Relaxed surfaces of CuRh2Te4 (Fd-3m)

Miller indices refer to the conventional cell with roughly a = 11.1 Å. A slab's termination, or an adsorbate's site, needn't be the most stable one. Unless it was free, the lattice is the bulk crystal's, which may come from another functional.

A (111) slab (8 Cu, 16 Rh and 32 Te atoms), relaxed in r2SCAN:
56
Lattice="7.7971 0 0 0 13.5051 0 0 0 27.0727" pbc="T T F"
Rh 5.848 3.339 7.383
Cu 1.949 5.612 8.516
Te 1.949 8.055 8.794
Te 0.215 11.143 8.767
Te 3.683 11.143 8.767
Cu 5.848 12.315 8.79
Te 5.848 1.307 8.885
Te 4.087 4.374 8.871
Te 7.609 4.374 8.871
Te 1.949 1.109 9.004
Te 5.848 7.887 8.956
Rh 5.848 5.639 10.419
Rh 0.025 9.02 10.38
Rh 3.873 9.02 10.38
Rh 1.949 12.339 10.423
Rh 3.902 2.234 10.453
Rh 7.794 2.234 10.453
Te 5.848 3.384 11.84
Te 5.848 9.972 11.838
Te 1.949 10.114 11.807
Te 0.151 0.052 11.9
Te 3.747 0.052 11.9
Te 1.949 3.2 11.914
Te 4.034 6.859 11.867
Te 7.662 6.859 11.867
Cu 1.949 5.63 12.691
Cu 5.848 12.371 12.729
Rh 5.848 7.898 13.51
Rh 1.949 1.105 13.562
Cu 1.949 10.138 14.344
Cu 5.848 3.373 14.382
Te 0.135 2.144 15.205
Te 3.764 2.144 15.205
Te 1.949 5.619 15.233
Te 5.848 5.804 15.158
Te 4.05 8.951 15.173
Te 7.646 8.951 15.173
Te 1.949 12.537 15.234
Te 5.848 12.394 15.266
Rh 0.003 6.769 16.619
Rh 3.895 6.769 16.619
Rh 1.949 3.365 16.654
Rh 5.848 10.169 16.65
Rh 3.924 13.489 16.693
Rh 7.772 13.489 16.693
Te 1.949 1.116 18.116
Te 5.848 7.894 18.069
Te 0.188 4.63 18.201
Te 3.71 4.63 18.201
Te 1.949 7.697 18.187
Te 5.848 0.948 18.279
Cu 1.949 10.193 18.283
Te 4.114 11.366 18.306
Te 7.582 11.366 18.306
Cu 5.848 3.391 18.557
Rh 1.949 5.664 19.689

A (100) slab (8 Cu, 16 Rh and 32 Te atoms), relaxed in r2SCAN with the first 26 atoms held:
56
Lattice="7.7971 0 0 0 15.5943 0 0 0 25.3668" pbc="T T F"
Te 1.797 1.949 11.198
Te 6 1.949 11.198
Te 1.797 9.746 11.198
Te 6 9.746 11.198
Rh 0 0 11.305
Rh 0 3.899 11.305
Rh 0 7.797 11.305
Rh 0 11.696 11.305
Te 1.797 5.848 11.413
Te 6 5.848 11.413
Te 1.797 13.645 11.413
Te 6 13.645 11.413
Cu 3.899 1.949 12.683
Cu 3.899 9.746 12.683
Te 0 4.051 13.954
Te 0 7.645 13.954
Te 0 11.848 13.954
Te 0 15.442 13.954
Rh 1.949 5.848 14.062
Rh 5.848 5.848 14.062
Rh 1.949 13.645 14.062
Rh 5.848 13.645 14.062
Te 3.899 4.051 14.169
Te 3.899 7.645 14.169
Te 3.899 11.848 14.169
Te 3.899 15.442 14.169
Cu 0 13.645 7.834
Te 3.899 0.186 8.413
Te 3.899 3.798 8.434
Te 3.899 7.898 8.434
Te 3.899 11.51 8.413
Te 0 0.329 8.584
Te 0 3.787 8.607
Te 0 7.908 8.607
Te 0 11.367 8.584
Rh 2.017 2.023 8.712
Rh 5.78 2.023 8.712
Rh 2.017 9.673 8.712
Rh 5.78 9.673 8.712
Cu 3.899 5.848 9.948
Cu 3.899 13.645 9.884
Cu 0 1.956 15.456
Cu 0 9.74 15.456
Rh 3.899 3.883 16.642
Rh 3.899 7.812 16.642
Rh 3.899 0.108 16.668
Rh 3.899 11.588 16.668
Te 2.118 5.848 16.766
Te 5.679 5.848 16.766
Te 2.223 13.645 16.772
Te 5.575 13.645 16.772
Te 2.096 1.976 16.946
Te 5.702 1.976 16.946
Te 2.096 9.72 16.946
Te 5.702 9.72 16.946
Cu 0 13.645 17.654

A (311) slab (8 Cu, 16 Rh and 32 Te atoms), relaxed in r2SCAN with the first 22 atoms held:
56
Lattice="7.7971 0 0 -3.8986 12.9301 0 0 0 27.6389" pbc="T T F"
Rh 0 3.526 11.423
Rh 3.899 3.526 11.423
Rh 1.949 9.991 11.423
Cu -1.949 7.641 11.839
Te 1.949 5.198 12.092
Te 5.848 5.106 12.287
Te 0.152 11.709 12.352
Te 3.747 11.709 12.352
Rh 5.848 0.588 13.086
Te -0.152 2.397 13.819
Te 4.051 2.397 13.819
Te 1.949 8.999 13.884
Te -1.949 8.908 14.079
Cu 1.949 6.465 14.332
Rh 5.848 4.114 14.748
Rh 0 10.579 14.748
Rh 3.899 10.579 14.748
Cu 1.949 1.763 15.163
Te 1.949 12.251 15.417
Te -1.949 12.159 15.611
Te -0.152 5.831 15.676
Te 4.051 5.831 15.676
Te -1.933 7.957 7.224
Te 3.053 0.733 7.355
Te 2.003 7.851 7.467
Cu 5.819 5.669 8.176
Rh 3.964 9.47 8.201
Rh 1.921 2.788 8.341
Rh 0.019 9.401 8.261
Cu 5.065 0.482 8.796
Te -1.853 11.16 8.795
Te 1.969 11.02 8.915
Te 3.672 4.604 8.997
Te 0.185 4.666 8.978
Rh 1.959 6.515 9.808
Te 0.164 8.278 10.524
Te 3.766 8.307 10.467
Te 1.937 1.918 10.692
Te 5.829 1.861 10.743
Cu -1.945 12.297 11.06
Rh -1.95 7.624 16.397
Te 5.894 3.091 17.233
Te -0.227 9.511 17.213
Te 4.098 9.479 17.188
Te 2.022 2.963 17.351
Cu 5.724 0.57 17.591
Rh 3.932 4.695 17.938
Rh 0.1 4.616 18.042
Cu 1.931 8.456 17.99
Rh -1.999 11.415 18.056
Te 5.892 6.27 18.722
Te 2.064 6.191 19.019
Te 3.686 12.573 19.033
Te -0.101 12.858 19.099
Rh 1.65 1.303 19.248
Te 0.554 3.285 20.298

A (110) slab (6 Cu, 12 Rh and 24 Te atoms), relaxed in r2SCAN with the first 14 atoms held:
42
Lattice="7.7971 0 0 0 11.0268 0 0 0 24.2385" pbc="T T F"
Rh 0 0 11.069
Rh 3.899 0 11.069
Te 4.051 2.649 11.069
Te 7.645 2.649 11.069
Cu 1.949 4.135 11.069
Cu 5.848 6.892 11.069
Te 0.152 8.378 11.069
Te 3.747 8.378 11.069
Te 5.848 0.108 12.866
Te 1.949 10.919 12.866
Rh 5.848 2.757 13.018
Rh 1.949 8.27 13.018
Te 5.848 5.406 13.17
Te 1.949 5.621 13.17
Te 4.045 2.957 7.063
Te 7.653 2.958 7.065
Te 0.144 8.069 7.065
Te 3.752 8.07 7.063
Rh 0 5.513 7.463
Rh 3.899 5.513 7.458
Cu 1.951 1.845 7.797
Cu 5.846 9.182 7.797
Te 5.846 5.438 9.022
Te 1.951 5.589 9.022
Rh 5.847 2.826 9.069
Rh 1.95 8.201 9.069
Te 5.849 0.16 9.274
Te 1.948 10.866 9.274
Te 7.721 2.892 14.874
Rh 3.899 5.513 14.928
Te 0.076 8.135 14.874
Cu 1.965 1.287 15.032
Te 4.075 2.847 14.997
Rh 0 5.513 14.95
Te 3.723 8.18 14.997
Cu 5.832 9.74 15.032
Rh 5.989 2.673 16.678
Rh 1.809 8.354 16.678
Te 5.822 5.275 16.819
Te 1.975 5.752 16.819
Te 6.362 0.133 17.089
Te 1.436 10.894 17.089

A (310) slab (12 Cu, 24 Rh and 48 Te atoms), relaxed in r2SCAN:
84
Lattice="11.0268 0 0 0 17.4349 0 0 0 26.2724" pbc="T T F"
Te 10.951 6.663 7.324
Te 2.916 8.74 7.616
Te 8.905 8.56 7.973
Rh 0.449 9.046 8.316
Te 10.999 11.583 8.58
Te 0.282 2.807 8.829
Te 5.191 11.365 8.801
Rh 2.51 10.999 8.887
Rh 2.792 2.688 8.983
Cu 4.015 7.12 9.103
Te 8.409 5.37 9.539
Te 2.704 13.577 9.562
Te 7.972 14.112 9.565
Rh 0.056 5.355 9.655
Te 2.699 5.082 9.766
Rh 5.369 13.858 9.756
Cu 0.172 14.056 9.793
Te 5.525 16.44 10.305
Te 0.004 7.815 10.546
Rh 8.428 7.865 10.495
Te 10.793 16.506 10.532
Cu 9.541 12.335 10.572
Rh 8.137 16.48 10.621
Te 5.747 7.91 10.691
Cu 7.357 3.814 11.116
Rh 0.047 1.746 11.273
Rh 5.489 10.5 11.347
Te 8.416 1.572 11.359
Te 2.693 1.889 11.375
Te 2.874 10.543 11.37
Te 8.174 10.355 11.455
Te 0.125 4.26 12.082
Te 5.382 12.996 12.099
Rh 2.765 13.017 12.228
Rh 2.777 4.37 12.332
Cu 4.207 17.377 12.279
Cu 1.431 8.735 12.416
Te 5.43 4.452 12.549
Te 0.104 13.102 12.454
Te 8.4 15.831 13.041
Te 8.186 7.148 13.068
Rh 11.022 15.658 13.092
Te 2.887 6.835 13.232
Rh 5.509 7.007 13.181
Te 2.673 15.518 13.204
Te 10.943 0.779 13.724
Te 5.618 9.563 13.818
Rh 8.29 0.861 13.94
Cu 6.944 13.93 13.857
Cu 9.72 5.288 13.993
Rh 8.278 9.649 14.044
Te 5.638 0.971 14.19
Te 10.895 9.67 14.173
Te 2.661 12.31 14.818
Te 8.206 3.342 14.898
Te 2.903 3.658 14.913
Te 8.387 12.122 14.903
Rh 11.002 12.166 14.926
Rh 5.561 3.484 14.999
Cu 1.843 1.417 15.156
Te 0.234 14.756 15.581
Rh 2.623 6.186 15.651
Te 5.28 6.159 15.741
Cu 4.028 10.331 15.701
Te 5.518 14.85 15.726
Rh 2.915 14.8 15.778
Te 0.011 6.225 15.967
Te 8.212 0.148 16.506
Cu 5.685 8.609 16.479
Rh 10.883 8.808 16.516
Rh 5.569 17.31 16.618
Te 2.458 8.553 16.708
Te 8.217 9.088 16.71
Te 2.895 17.296 16.734
Cu 9.529 15.545 17.169
Rh 8.305 2.543 17.289
Te 5.795 2.424 17.443
Rh 8.023 11.667 17.385
Te 10.704 11.3 17.471
Te 5.486 11.082 17.692
Rh 5.962 13.62 17.956
Te 3.391 14.106 18.3
Te 8.429 13.925 18.656
Te 5.438 16.002 18.948
